Relaxed point defects in BaSrHfSnO6 (F-43m)

Each is one defect in a periodic cell, named by the atoms that it adds and removes. Nearby atoms may have rearranged, and its site needn't be the most stable one. Unless it was free, the lattice is the bulk crystal's, which may come from another functional.

O in place of one Ba atom (Ba5Hf6O37Sn6Sr6, charge -2), loosely relaxed in r2SCAN:
60
Lattice="8.2417 4.1208 -4.1208 4.1208 -8.2417 -4.1208 -4.1208 -4.1208 -8.2417" pbc="T T T"
Sn 6.222 -6.066 -14.443
O 5.915 -4.067 -14.211
O 6.453 -8.134 -14.145
O 2.315 -10.415 -12.365
Ba 4.141 -8.266 -12.376
O 6.312 -6.273 -12.364
Sr 4.21 -4.11 -12.279
O 0.011 -9.945 -10.42
O 2.269 -8.244 -10.382
O 4.133 -5.987 -10.422
O 6.338 -4.128 -10.398
Hf 2.116 -2.083 -10.399
Hf 2.018 -10.33 -10.342
O 0.005 -6.383 -10.309
Sn 2.063 -6.193 -10.308
Hf 6.201 -6.183 -10.3
Sn 6.17 -2.024 -10.327
O 5.994 -8.251 -10.164
O 8.255 -6.36 -10.245
O 4.139 -2.317 -10.224
O 1.839 -4.146 -10.119
O 10.025 -4.143 -10.149
O 6.015 0.007 -10.038
O 1.957 -10.176 -8.251
Sr 4.067 -8.262 -8.278
Sr 8.168 -4.128 -8.297
O 6.312 -2.275 -8.261
O 1.945 -2.028 -8.266
Ba 0.019 -8.204 -8.227
O 2.184 -6.36 -8.235
O -2.048 -6.11 -8.245
O 6.145 -6.073 -8.248
Sr 0.039 -4.104 -8.215
Ba 4.116 -4.149 -8.226
Sr 4.232 0.052 -8.169
O 10.546 -4.454 -7.35
O 8.281 -5.935 -6.376
O 6.278 -0.036 -6.442
O 0.018 -5.987 -6.291
O 2.189 -4.14 -6.303
O 4.135 -1.895 -6.339
O 4.142 -6.297 -6.205
Sn 6.191 -6.211 -6.159
O 8.287 -2.268 -6.194
Sn 2.063 -2.078 -6.203
Hf 6.219 -2.072 -6.213
Sn 6.233 2.061 -6.153
Hf 2.122 -6.242 -6.118
O -0.004 -2.192 -6.095
O 5.991 -4.132 -6.004
Ba 0.014 -4.093 -4.151
O 6.336 1.485 -4.19
O 2.033 -5.89 -4.11
Sr 4.093 -4.108 -4.147
O 2.225 -2.234 -4.135
O 6.174 -1.95 -4.149
Ba 4.131 -0.05 -4.137
O 0.01 -1.867 -2.332
O 2.311 0.009 -2.178
Hf 2.026 -1.994 -2.024

O in place of one Ba atom (Ba5Hf6O37Sn6Sr6, charge -4), loosely relaxed in r2SCAN:
60
Lattice="8.2417 4.1208 -4.1208 4.1208 -8.2417 -4.1208 -4.1208 -4.1208 -8.2417" pbc="T T T"
Sn 6.524 -6.265 -14.548
O 6.01 -8.271 -14.376
O 8.255 -6.56 -13.382
Sr 4.207 -4.168 -12.495
O 2.468 -10.342 -12.431
Ba 4.142 -8.266 -12.394
O 5.944 -5.976 -12.354
Ba 8.242 -4.126 -12.351
O 6.14 -2.304 -12.388
O 0.046 -10.197 -11.564
O 2.314 -4.163 -10.527
Hf 1.727 -10.393 -10.429
Hf 6.177 -6.19 -10.357
O 8.221 -2.218 -10.395
Hf 2.109 -2.062 -10.423
Sn 6.159 -2.065 -10.36
O 1.849 -8.28 -10.292
Sn 2.041 -6.208 -10.31
O -0.012 -5.992 -10.28
O 4.097 -6.465 -10.216
O 8.237 -5.981 -10.249
O 6.02 -4.143 -10.221
O 4.128 -1.973 -10.167
Sr 4.015 -8.385 -8.359
O 6.147 -6.308 -8.266
O 2.024 -6.068 -8.259
Ba 4.11 -4.19 -8.277
O 9.904 -2.253 -8.283
O 1.992 -2.239 -8.305
O 6.217 -2.036 -8.268
Sr 8.281 -4.165 -8.226
Sr -0.044 -4.045 -8.187
Sr 4.146 -0.338 -8.162
O 2.222 -8.255 -6.408
O 2.287 -0.021 -6.385
O -1.858 -4.153 -6.291
O 6.386 -4.159 -6.32
Sn 6.147 -6.256 -6.167
O 4.116 -5.948 -6.23
O 4.104 -2.251 -6.244
Sn 2.02 -2.093 -6.222
Hf 6.253 -2.097 -6.21
O 0.013 -1.888 -6.179
O 5.955 -0.031 -6.219
O 8.258 1.718 -6.169
Sn 6.216 2.058 -6.245
Hf 2.099 -6.258 -6.13
O 1.927 -4.157 -6.107
O 8.216 -1.869 -6.116
Ba -0.014 -4.152 -4.165
Sr 4.068 -3.927 -4.19
O -1.793 -2.05 -4.156
O 6.15 2.072 -4.198
O 6.097 -2.191 -4.146
O 2.077 -2 -4.15
Ba 4.104 0.01 -4.148
O 2.303 -4.15 -2.241
O 4.162 1.869 -2.194
O 1.926 -0.053 -2.109
Hf 2.015 -2.055 -2.041

O in place of one Ba atom (Ba5Hf6O37Sn6Sr6, charge -1, atomic moments summing to 0.9 μB), loosely relaxed in r2SCAN:
60
Lattice="8.2417 4.1208 -4.1208 4.1208 -8.2417 -4.1208 -4.1208 -4.1208 -8.2417" pbc="T T T"
Sn 6.22 -6.037 -14.439
O 6.517 -8.179 -14.271
O 5.908 -4.056 -14.202
O 2.273 -10.399 -12.375
Ba 4.135 -8.272 -12.363
O 6.284 -6.318 -12.388
Sr 4.204 -4.115 -12.283
Hf 2.01 -10.337 -10.357
O 0.002 -9.958 -10.396
O 2.26 -8.252 -10.379
O 0.004 -6.388 -10.352
O 4.134 -6 -10.39
O 6.319 -4.134 -10.396
O 8.264 -6.356 -10.276
Sn 2.06 -6.211 -10.303
Hf 6.203 -6.194 -10.301
O 4.114 -2.331 -10.262
Hf 2.079 -2.168 -10.323
Sn 6.149 -2.025 -10.327
O 6.01 -8.255 -10.172
O 1.82 -4.155 -10.117
O 10.028 -4.14 -10.138
O 6.012 0.004 -10.062
O 1.992 -10.189 -8.26
Sr 4.077 -8.254 -8.263
O 6.186 -6.076 -8.254
Sr 8.124 -4.107 -8.316
O 2.017 -1.992 -8.267
Ba 0.021 -8.203 -8.232
O 2.138 -6.339 -8.232
O -1.995 -6.086 -8.242
Sr -0.04 -4.151 -8.176
Ba 4.122 -4.159 -8.214
O 6.258 -2.224 -8.249
Sr 4.241 0.026 -8.164
O 10.586 -4.431 -7.419
O 8.3 -5.928 -6.359
O 4.14 -6.308 -6.253
O 2.189 -4.138 -6.284
O 4.141 -1.905 -6.291
O 6.298 -0.013 -6.35
Sn 6.187 -6.21 -6.161
O 0.007 -6.018 -6.235
O 8.302 -2.291 -6.228
O -0.002 -2.21 -6.152
Sn 2.062 -2.081 -6.19
Hf 6.22 -2.075 -6.193
Sn 6.232 2.089 -6.191
Hf 2.119 -6.241 -6.12
O 6.007 -4.126 -6.025
Ba 0.014 -4.091 -4.153
O 6.358 1.607 -4.172
O 2.057 -5.915 -4.103
Sr 4.096 -4.109 -4.137
O 2.183 -2.2 -4.129
O 6.225 -1.935 -4.137
Ba 4.123 -0.051 -4.148
O 0.007 -1.857 -2.288
O 2.324 0.016 -2.173
Hf 2.018 -1.981 -2.019

O in place of one Ba atom (Ba5Hf6O37Sn6Sr6, charge -3, atomic moments summing to 0.9 μB), loosely relaxed in r2SCAN:
60
Lattice="8.2417 4.1208 -4.1208 4.1208 -8.2417 -4.1208 -4.1208 -4.1208 -8.2417" pbc="T T T"
Sn 6.32 -6.241 -14.502
O 5.973 -8.266 -14.387
O 8.243 -6.481 -13.567
O 2.458 -10.347 -12.43
Ba 4.134 -8.267 -12.385
O 5.978 -6.007 -12.37
Sr 4.187 -4.127 -12.432
O 6.128 -2.286 -12.392
O 0.073 -10.4 -11.489
O 2.321 -4.163 -10.482
Hf 1.862 -10.394 -10.416
O 1.789 -8.28 -10.376
Hf 6.169 -6.194 -10.353
O 8.229 -2.244 -10.4
Hf 2.103 -2.056 -10.404
Sn 6.161 -2.066 -10.36
O 4.097 -6.478 -10.268
Sn 2.044 -6.211 -10.318
O 8.235 -5.998 -10.269
O 5.998 -4.147 -10.256
O -0.005 -5.933 -10.195
O 4.126 -1.954 -10.144
Sr 4.031 -8.348 -8.317
O 6.096 -6.284 -8.27
O 2.125 -6.173 -8.255
Ba 4.11 -4.18 -8.271
Sr 8.283 -4.163 -8.254
O 1.964 -2.204 -8.3
O 9.924 -2.193 -8.274
O 6.235 -2.043 -8.271
Ba 0.009 -8.233 -8.238
Sr -0.01 -4.075 -8.218
Sr 4.16 -0.268 -8.173
O 2.239 -8.261 -6.358
O 2.3 -0.026 -6.374
O -1.824 -4.156 -6.265
O 6.421 -4.154 -6.319
O 4.115 -2.266 -6.271
Sn 6.157 -6.251 -6.177
O 1.868 -4.156 -6.193
Sn 2.024 -2.093 -6.223
Hf 6.238 -2.095 -6.214
O 5.955 -0.032 -6.242
O 8.264 1.705 -6.187
Sn 6.223 2.055 -6.225
Hf 2.093 -6.256 -6.135
O 4.122 -5.871 -6.08
O -0.004 -1.847 -6.128
O 8.236 -1.845 -6.101
Ba -0.012 -4.138 -4.172
Sr 4.091 -3.997 -4.189
O 6.067 -2.167 -4.153
O 2.126 -2.053 -4.155
Ba 4.109 -0.005 -4.153
O 6.159 2.033 -4.185
O -1.865 -2.047 -4.15
O 2.362 -4.158 -2.251
O 1.867 -0.046 -2.175
O 4.151 1.845 -2.199
Hf 2.02 -2.05 -2.048

O in place of one Ba atom (Ba5Hf6O37Sn6Sr6, charge -5, atomic moments summing to 0.9 μB), loosely relaxed in r2SCAN:
60
Lattice="8.2417 4.1208 -4.1208 4.1208 -8.2417 -4.1208 -4.1208 -4.1208 -8.2417" pbc="T T T"
Sn 6.645 -6.309 -14.62
O 5.932 -8.39 -14.416
O 8.397 -6.597 -13.349
Sr 4.206 -4.159 -12.457
O 2.564 -10.331 -12.439
Ba 4.172 -8.201 -12.42
Ba 8.207 -4.153 -12.37
O 6.111 -2.337 -12.381
O 5.949 -5.885 -12.226
O 0.171 -10.263 -11.611
O 2.36 -4.202 -10.537
O 8.216 -2.216 -10.469
Hf 1.819 -10.395 -10.416
Hf 2.094 -2.113 -10.434
Sn 6.167 -2.064 -10.356
O 1.797 -8.267 -10.299
Sn 2.022 -6.218 -10.312
Hf 6.184 -6.179 -10.314
O 4.086 -6.488 -10.197
O -0.02 -5.856 -10.199
O 8.244 -5.944 -10.208
O 4.128 -1.979 -10.177
O 6.048 -4.124 -10.117
O 9.873 -2.29 -8.368
Sr 4.065 -8.358 -8.328
O 2.039 -6.061 -8.27
Ba 4.104 -4.193 -8.278
O 1.977 -2.267 -8.307
O 6.205 -2.013 -8.266
O 6.115 -6.31 -8.222
Sr 8.289 -4.191 -8.211
Sr -0.012 -4.089 -8.197
Sr 4.094 -0.372 -8.178
Ba 8.256 -0.069 -8.236
O 2.246 -8.261 -6.426
O 2.291 -0.012 -6.396
O -1.799 -4.16 -6.303
O 6.41 -4.153 -6.317
O 4.051 -2.279 -6.258
O 5.827 -0.019 -6.272
Sn 6.217 2.045 -6.258
Hf 2.088 -6.265 -6.166
O 4.106 -5.888 -6.201
Sn 1.985 -2.088 -6.223
Hf 6.192 -2.083 -6.207
O -0.005 -1.811 -6.187
Sn 6.145 -6.258 -6.14
O 1.876 -4.148 -6.111
O 8.255 1.658 -6.136
O 8.076 -1.733 -6.036
Sr 4.071 -3.981 -4.23
O 2.037 -1.92 -4.161
Ba 4.081 -0.011 -4.162
O 6.168 2.015 -4.212
O 5.993 -2.209 -4.14
O -1.686 -2.03 -4.146
O 2.431 -4.015 -2.359
O 4.155 1.771 -2.225
O 1.815 -0.035 -2.108
Hf 2.007 -2.046 -2.037

O in place of one Sr atom (Ba6Hf6O37Sn6Sr5, charge -2), loosely relaxed in r2SCAN:
60
Lattice="8.2417 4.1208 -4.1208 4.1208 -8.2417 -4.1208 -4.1208 -4.1208 -8.2417" pbc="T T T"
O 6.246 -8.232 -14.495
Sn 6.22 -6.167 -14.429
O 6.123 -4.115 -14.296
O 8.287 -6.169 -14.216
O 1.935 -10.393 -12.381
Ba 4.153 -8.211 -12.377
O 6.071 -6.198 -12.365
O 2.277 -5.88 -12.398
Sr 4.215 -4.139 -12.32
O 1.952 -8.167 -10.856
O -0.011 -6.23 -10.476
O 8.259 -6.209 -10.465
O 4.13 -2.178 -10.519
Hf 2.112 -10.205 -10.358
O 6.225 -4.111 -10.361
Sn 2.071 -6.201 -10.328
Hf 6.171 -6.205 -10.27
O 4.133 -6.068 -10.28
Hf 2.074 -2.071 -10.269
Sn 6.193 -2.037 -10.302
O 6.114 0.015 -10.216
O 1.963 -4.119 -10.144
O 8.258 -2.079 -10.111
O 0.018 -2.036 -10.106
O 10.19 -4.131 -10.05
O 2.491 -9.113 -8.645
O 1.862 -6.192 -8.259
Sr -0.002 -4.138 -8.279
Sr 8.251 -4.091 -8.254
Ba -0.026 -8.205 -8.233
O -1.845 -6.06 -8.237
O 6.426 -6.001 -8.235
Ba 4.123 -4.151 -8.242
Ba -4.084 -4.103 -8.243
O 6.023 -2.099 -8.243
O 2.32 -1.925 -8.237
Sr 4.15 0.059 -8.219
O 6.365 1.868 -8.136
O 0.021 -2.197 -6.482
O 8.263 -2.132 -6.375
O 2.058 -4.133 -6.294
O 6.134 0.014 -6.318
Hf 2.106 -6.217 -6.232
Sn 6.184 -6.187 -6.196
O 4.133 -6.118 -6.239
Sn 2.048 -2.051 -6.176
Hf 6.188 -2.039 -6.173
O 2.153 0.004 -6.203
O 6.173 -4.103 -6.076
Sn 6.198 2.071 -6.064
O 4.135 -2.125 -5.999
O 8.238 1.971 -5.886
Ba 0.061 -4.149 -4.151
Sr 4.104 -4.109 -4.198
O 2.27 -6.026 -4.114
O 2.003 -2.211 -4.124
Ba 4.089 -0.023 -4.11
O 5.979 1.977 -4.058
Hf 2.04 -2.03 -2.091
O 2.175 0.004 -2.052

O in place of one Sr atom (Ba6Hf6O37Sn6Sr5, charge -4), loosely relaxed in r2SCAN:
60
Lattice="8.2417 4.1208 -4.1208 4.1208 -8.2417 -4.1208 -4.1208 -4.1208 -8.2417" pbc="T T T"
O 6.377 -8.238 -14.374
Sn 6.216 -6.167 -14.413
O 4.174 -10.237 -14.294
O 6.044 -4.126 -14.334
O 2.063 -10.621 -12.373
Ba 4.24 -8.237 -12.43
O 2.338 -5.958 -12.377
O 6.049 -6.116 -12.341
Sr 4.072 -4.183 -12.295
Ba 8.193 -4.107 -12.263
O 1.935 -8.294 -11.42
O 0.02 -6.4 -10.455
O 4.145 -2.235 -10.543
O 8.247 -6.233 -10.41
O 2.011 -4.142 -10.297
Hf 2.096 -2.133 -10.295
Sn 6.185 -2.038 -10.261
O 6.102 -0.006 -10.257
Hf 2.125 -9.977 -10.241
Sn 2.105 -6.516 -10.231
Hf 6.177 -6.232 -10.233
O 4.145 -6.1 -10.241
O 6.263 -4.122 -10.192
O 0.036 -10.175 -10.146
O 10.158 -4.112 -10.129
O 8.241 -2.075 -10.014
O 2.329 -8.273 -9.109
Sr 8.25 -4.188 -8.26
Sr 4.256 0.117 -8.275
O -1.814 -6.114 -8.212
O 6.413 -6.128 -8.21
O 1.77 -5.887 -8.177
Ba 4.09 -4.188 -8.238
Ba -4.065 -4.091 -8.206
Sr -0.079 -4.057 -8.196
O 2.272 -2.074 -8.23
O 5.922 -1.98 -8.205
O 6.181 1.731 -8.19
O 8.274 -2.224 -6.412
O 0.029 -2.127 -6.385
O 2.189 -0.012 -6.275
Hf 2.073 -6.201 -6.209
Sn 6.194 -6.217 -6.153
O 4.128 -6.128 -6.203
O 6.205 -4.138 -6.221
Sn 2.062 -2.042 -6.151
Sn 6.22 2.085 -6.191
O 2.063 -4.11 -6.118
Hf 6.201 -2.08 -6.133
O 6.261 -0.012 -6.106
O 4.147 -2.135 -5.95
O 8.262 2.045 -5.911
Sr 3.937 -4.11 -4.19
O 2.255 -6.103 -4.091
Ba -0.027 -4.085 -4.133
O 2.022 -2.164 -4.094
Ba 4.188 -0.065 -4.067
O 6.004 2.089 -4.105
Hf 2.062 -2.051 -2.057
O 2.274 -0.037 -2.058

O in place of one Sr atom (Ba6Hf6O37Sn6Sr5, charge -1, atomic moments summing to 0.9 μB), loosely relaxed in r2SCAN:
60
Lattice="8.2417 4.1208 -4.1208 4.1208 -8.2417 -4.1208 -4.1208 -4.1208 -8.2417" pbc="T T T"
O 6.214 -8.23 -14.484
Sn 6.222 -6.169 -14.419
O 6.152 -4.115 -14.309
O 8.304 -6.208 -14.191
O 1.888 -10.359 -12.393
Ba 4.147 -8.193 -12.369
O 6.061 -6.195 -12.367
O 2.244 -5.947 -12.388
Sr 4.229 -4.161 -12.309
O 1.909 -8.201 -10.649
Hf 2.113 -10.277 -10.451
O -0.016 -6.206 -10.465
O 8.269 -6.227 -10.526
O 4.122 -2.149 -10.512
O 6.214 -4.116 -10.38
Sn 2.066 -6.176 -10.31
Hf 6.167 -6.209 -10.28
O 4.126 -6.089 -10.278
Hf 2.057 -2.064 -10.253
Sn 6.188 -2.048 -10.305
O 1.981 -4.113 -10.161
O 6.134 0.026 -10.206
O 10.192 -4.136 -10.089
O -0.001 -2.059 -10.069
O 8.254 -2.081 -10.115
O 2.893 -9.123 -8.665
O 1.858 -6.184 -8.253
O 6.446 -6.001 -8.252
Sr 0.024 -4.175 -8.304
Ba -0.018 -8.201 -8.242
O -1.859 -6.067 -8.236
Ba 4.127 -4.153 -8.243
Sr 8.245 -4.067 -8.233
O 6.029 -2.098 -8.247
O 2.314 -1.934 -8.232
Sr 4.1 0.013 -8.217
O 0.014 -2.22 -6.522
O 8.256 -2.1 -6.358
O 6.135 0.039 -6.361
O 2.063 -4.134 -6.274
Hf 2.107 -6.21 -6.227
Sn 6.178 -6.191 -6.225
O 4.132 -6.113 -6.242
Sn 2.041 -2.056 -6.18
Hf 6.181 -2.043 -6.183
O 2.138 -0.002 -6.208
O 6.182 -4.103 -6.083
O 4.132 -2.113 -6.01
Sn 6.175 2.069 -6.017
O 8.216 1.952 -5.897
Sr 4.081 -4.089 -4.2
O 2.264 -6.038 -4.107
Ba 0.06 -4.158 -4.145
O 1.985 -2.201 -4.126
Ba 4.059 -0.032 -4.104
O -1.839 -2.022 -4.044
O 5.931 1.998 -4.037
Hf 2.03 -2.031 -2.089
O 2.146 0.004 -2.037
Ba 0.001 -0.008 -0.024

O in place of one Sr atom (Ba6Hf6O37Sn6Sr5, charge -3, atomic moments summing to 0.9 μB), loosely relaxed in r2SCAN:
60
Lattice="8.2417 4.1208 -4.1208 4.1208 -8.2417 -4.1208 -4.1208 -4.1208 -8.2417" pbc="T T T"
O 6.351 -8.248 -14.361
Sn 6.213 -6.181 -14.41
O 6.077 -4.133 -14.353
O 4.164 -10.243 -14.297
O 8.272 -6.095 -14.278
O 2.057 -10.589 -12.366
Ba 4.222 -8.242 -12.388
O 2.31 -5.981 -12.354
O 6.061 -6.123 -12.34
Sr 4.114 -4.16 -12.332
Ba 8.207 -4.113 -12.297
O 1.92 -8.319 -11.249
O 4.142 -2.233 -10.508
O 0.031 -6.369 -10.441
O 8.247 -6.253 -10.397
Hf 2.118 -10.123 -10.256
O 1.984 -4.141 -10.281
Hf 2.089 -2.109 -10.29
Sn 6.189 -2.044 -10.268
Sn 2.096 -6.325 -10.246
Hf 6.17 -6.219 -10.234
O 4.141 -6.061 -10.246
O 6.283 -4.118 -10.222
O 10.17 -4.119 -10.203
O 6.096 -0.004 -10.249
O 8.245 -2.058 -10.061
O 2.417 -8.259 -9.276
Sr 8.26 -4.156 -8.266
O -1.844 -6.123 -8.217
O 6.397 -6.086 -8.205
O 1.803 -5.931 -8.19
Ba 4.118 -4.164 -8.215
Ba -4.082 -4.11 -8.228
Sr -0.054 -4.08 -8.222
O 2.251 -2.067 -8.227
O 5.977 -2.009 -8.202
Sr 4.225 0.085 -8.243
O 6.178 1.78 -8.193
O 0.026 -2.176 -6.374
O 8.269 -2.218 -6.366
O 2.154 -0.006 -6.257
Hf 2.08 -6.201 -6.208
Sn 6.19 -6.218 -6.156
O 4.129 -6.15 -6.192
Sn 6.217 2.073 -6.184
O 2.1 -4.116 -6.124
O 6.163 -4.136 -6.118
Hf 6.199 -2.078 -6.125
Sn 2.058 -2.045 -6.149
O 6.259 -0.013 -6.105
O 4.145 -2.104 -5.982
O 8.262 2.022 -5.936
Sr 3.946 -4.116 -4.187
O 2.226 -6.138 -4.094
Ba -0.01 -4.101 -4.121
O 2.038 -2.161 -4.098
Ba 4.147 -0.032 -4.093
O 6.022 2.105 -4.104
Hf 2.058 -2.048 -2.068
O 2.254 -0.034 -2.052

O in place of one Hf atom (Ba6Hf5O37Sn6Sr6, charge -2), loosely relaxed in r2SCAN:
60
Lattice="8.2417 4.1208 -4.1208 4.1208 -8.2417 -4.1208 -4.1208 -4.1208 -8.2417" pbc="T T T"
Sn 6.116 -6.216 -14.413
O 8.092 -6.118 -14.376
O 6.31 -8.276 -14.14
O 2.054 -10.218 -12.499
O 5.972 -5.963 -12.359
O 6.136 -2.356 -12.405
Ba 0.097 -12.254 -12.291
Ba 3.954 -8.321 -12.266
Sr 4.101 -4.121 -12.336
O 8.292 -6.386 -10.547
O 1.923 -4.055 -10.536
O 6.054 -0.211 -10.471
O 5.896 -8.253 -10.368
O -0.05 -6.275 -10.413
Hf 6.167 -6.194 -10.366
Sn 2.022 -6.044 -10.288
O 4.13 -5.9 -10.289
O 4.06 -2.282 -10.303
Sn 6.178 -2.166 -10.332
Hf 1.997 -2.035 -10.265
O 2.156 -7.991 -10.187
O 6.42 -4.172 -10.099
O 2.936 -9.979 -9.463
Sr 4.39 0.142 -8.62
Ba 0.073 -8.303 -8.385
O 6.189 -6.324 -8.285
O 10.21 -2.336 -8.269
Ba 8.274 -0.15 -8.25
O 6.364 1.682 -8.31
Sr 4.15 -8.125 -8.233
O 1.942 -5.854 -8.231
Ba 4.081 -4.089 -8.21
Sr 8.21 -4.091 -8.202
O 1.791 -2.304 -8.176
O 6.165 -1.989 -8.248
Sr -0.348 -4.012 -8.055
O 1.988 -8.255 -6.48
O 4.095 -6.347 -6.337
O 8.219 -5.97 -6.324
O 6.014 -4.088 -6.312
O 8.203 -2.266 -6.253
O 4.104 -1.791 -6.317
Hf 2.046 -6.167 -6.207
Sn 6.164 -6.178 -6.23
O 0.014 -6.126 -6.212
Hf 6.141 -2.051 -6.191
O -0.069 -2.446 -6.067
Sn 2.108 -2.062 -6.146
Sn 6.222 2.093 -6.133
O 6.407 0.04 -6.024
O 2.256 -4.111 -5.923
O 6.156 -2.1 -4.16
Ba 4.096 0.001 -4.152
O 1.937 -1.826 -4.138
O 6.085 2.317 -4.116
Sr 4.443 -4.382 -3.746
O 1.907 -4.133 -2.242
Hf 2.04 -2.081 -2.091
O -0.005 -1.874 -2.056
O 2.216 -0.018 -1.939

O in place of one Hf atom (Ba6Hf5O37Sn6Sr6, charge -1, atomic moments summing to 0.9 μB), loosely relaxed in r2SCAN:
60
Lattice="8.2417 4.1208 -4.1208 4.1208 -8.2417 -4.1208 -4.1208 -4.1208 -8.2417" pbc="T T T"
Sn 6.126 -6.226 -14.4
O 8.104 -6.157 -14.36
O 6.278 -8.278 -14.142
O 2.061 -10.243 -12.491
O 5.974 -5.983 -12.352
O 6.119 -2.286 -12.407
Ba 0.104 -12.249 -12.264
Ba 3.958 -8.312 -12.273
Sr 4.101 -4.123 -12.341
O 8.299 -6.365 -10.569
O 1.975 -4.061 -10.506
O 6.087 -0.183 -10.458
O 5.914 -8.266 -10.352
O -0.055 -6.222 -10.403
Hf 6.162 -6.195 -10.365
Sn 2.023 -6.062 -10.293
O 4.122 -5.97 -10.267
O 4.076 -2.218 -10.281
Sn 6.183 -2.16 -10.326
Hf 1.998 -2.034 -10.259
O 2.089 -8.033 -10.236
O 6.375 -4.17 -10.133
O 3.036 -9.934 -9.379
Sr 4.351 0.11 -8.588
Ba 0.052 -8.293 -8.389
O 6.206 -6.287 -8.28
O 10.221 -2.317 -8.269
O 6.181 -1.999 -8.251
Sr 4.208 -8.048 -8.179
O 1.945 -5.892 -8.24
Ba 4.087 -4.097 -8.217
Sr 8.19 -4.099 -8.187
O 1.77 -2.296 -8.163
Ba 8.3 -0.177 -8.221
Sr -0.31 -4.054 -8.127
O 2.023 -8.263 -6.496
O 4.095 -6.292 -6.31
O 8.225 -6.02 -6.304
O 6.046 -4.082 -6.291
O 4.117 -1.811 -6.329
O 0.01 -6.156 -6.209
Hf 2.04 -6.173 -6.209
Sn 6.172 -6.167 -6.225
O 8.21 -2.227 -6.245
Sn 2.132 -2.061 -6.16
Hf 6.15 -2.052 -6.194
O 6.373 0.057 -6.077
Sn 6.205 2.101 -6.103
O 2.188 -4.105 -5.957
O -0.184 -2.438 -6.037
O -1.843 -2.426 -4.318
O 6.169 -2.061 -4.157
O 1.912 -1.873 -4.161
Ba 4.1 0.002 -4.144
O 6.086 2.309 -4.102
Sr 4.411 -4.411 -3.762
O 1.949 -4.135 -2.217
Hf 2.027 -2.081 -2.104
O -0.026 -1.921 -2.096
O 2.153 -0.015 -1.987

O in place of one Hf atom (Ba6Hf5O37Sn6Sr6, charge +1, atomic moments summing to 2.6 μB), loosely relaxed in r2SCAN:
60
Lattice="8.2417 4.1208 -4.1208 4.1208 -8.2417 -4.1208 -4.1208 -4.1208 -8.2417" pbc="T T T"
Sn 6.074 -6.23 -14.435
O 6.443 -8.219 -14.242
O 1.944 -10.187 -12.474
Ba 0.052 -12.233 -12.366
O 2.037 -6.352 -12.36
O 6.173 -6.069 -12.38
Sr 4.176 -4.161 -12.348
O 6.149 -2.068 -12.34
Ba 3.982 -8.414 -12.184
O -0.223 -9.749 -10.568
O 1.997 -4.054 -10.486
O 6.082 -8.256 -10.356
O 8.301 -6.388 -10.42
O 0.007 -6.324 -10.384
O 4.153 -5.945 -10.373
O 4.185 -2.169 -10.357
Hf 6.192 -6.211 -10.342
Sn 2.062 -6.066 -10.336
Sn 6.218 -2.171 -10.289
Hf 2.085 -2.017 -10.289
O 6.462 -4.157 -10.153
O 5.785 0.222 -10.181
O 2.334 -8.052 -9.809
O 5.827 1.635 -8.408
Ba 0.04 -8.279 -8.321
O 6.219 -6.284 -8.268
O 1.962 -5.982 -8.291
Ba 4.128 -4.148 -8.25
O 10.101 -2.311 -8.291
O 6.174 -1.897 -8.263
Sr 4.261 -8.266 -8.183
Sr -0.109 -3.967 -8.196
O 2.137 -2.171 -8.246
Sr 8.197 -4.164 -8.145
Sr 3.974 -0.13 -8.138
O 1.955 -8.281 -6.431
O 4.079 -6.387 -6.338
O -0.046 -5.856 -6.297
O 6.055 -4.09 -6.345
O 0.141 -2.34 -6.288
Hf 2.039 -6.202 -6.202
Sn 6.166 -6.167 -6.215
O 8.272 -6.019 -6.182
O 8.206 -2.263 -6.181
Sn 2.114 -2.113 -6.157
Hf 6.199 -2.049 -6.182
O 4.148 -1.893 -6.197
O 10.136 -0.015 -6.212
Sn 6.198 2.074 -6.063
O 2.367 -4.184 -5.987
O 6.417 0.031 -5.972
O -2.091 -2.618 -5.65
Ba 0.032 -4.081 -4.167
Sr 4.268 -4.091 -4.204
O 2.052 -1.958 -4.102
Ba 4.111 0.01 -4.119
O 6.114 2.323 -4.087
O -0.02 -1.909 -2.181
Hf 2.102 -2.043 -2.063
O 2.219 -0.007 -1.989

O in place of one Sn atom (Ba6Hf6O37Sn5Sr6, charge -2), loosely relaxed in r2SCAN:
60
Lattice="8.2417 4.1208 -4.1208 4.1208 -8.2417 -4.1208 -4.1208 -4.1208 -8.2417" pbc="T T T"
O 8.256 -6.429 -14.487
Sn 6.171 -6.203 -14.463
O 6.01 -8.255 -14.376
Ba 4.03 -8.297 -12.502
O 1.977 -10.448 -12.44
O 6.336 -6.119 -12.435
O 6.038 -2.298 -12.366
Ba 4.143 -0.066 -12.356
Sr 4.12 -4.135 -12.275
O 4.13 -6.345 -10.552
O 1.848 -8.277 -10.412
Hf 6.176 -6.196 -10.352
O 2.337 -4.157 -10.351
O 0.171 -2.226 -10.361
Sn 2.106 -6.2 -10.289
O 6.019 -4.105 -10.268
Hf 2.113 -2.102 -10.267
Sn 6.198 -2.044 -10.313
Hf 2.033 -10.304 -10.238
O 8.259 -5.929 -10.2
O 4.18 -1.821 -10.171
O 0.043 -6.037 -10.127
Sr -0.243 -3.927 -8.591
O 6.037 -6.3 -8.413
Ba -0.006 -8.261 -8.27
O 10.028 -2.277 -8.254
O 6.236 -1.776 -8.286
O 6.058 1.957 -8.263
O 2.352 -6.251 -8.214
O 2 -2.196 -8.23
Sr 4.115 -0.022 -8.222
Ba 4.291 -4.198 -8.114
Sr 4.4 -8.055 -7.968
Sr 8.143 -4.479 -8.035
O -1.808 -4.098 -6.441
O 6.536 -3.836 -6.442
O 2.278 -0.019 -6.371
O 2.338 -8.254 -6.31
O 0.012 -6.315 -6.346
O 4.124 -2.217 -6.222
Sn 2.057 -2.066 -6.214
Hf 6.202 -1.957 -6.182
O -0.022 -1.911 -6.178
O 5.905 0.089 -6.182
O 8.239 1.805 -6.249
Sn 6.187 2.078 -6.171
Hf 1.964 -6.207 -6.149
O 2.031 -4.17 -6.071
O 8.263 -1.659 -5.975
O 4.142 -6.162 -5.781
O 5.503 -5.625 -5.337
O 2.117 -2.011 -4.152
Ba 0.021 -4.113 -4.141
Sr 4.083 -3.894 -4.136
O 6.022 -2.089 -4.117
O 6.331 2.067 -4.116
Ba 4.022 0.096 -4.046
O 2.369 -4.187 -2.307
Hf 2.043 -2.123 -2.044
O 1.931 -0.197 -1.989
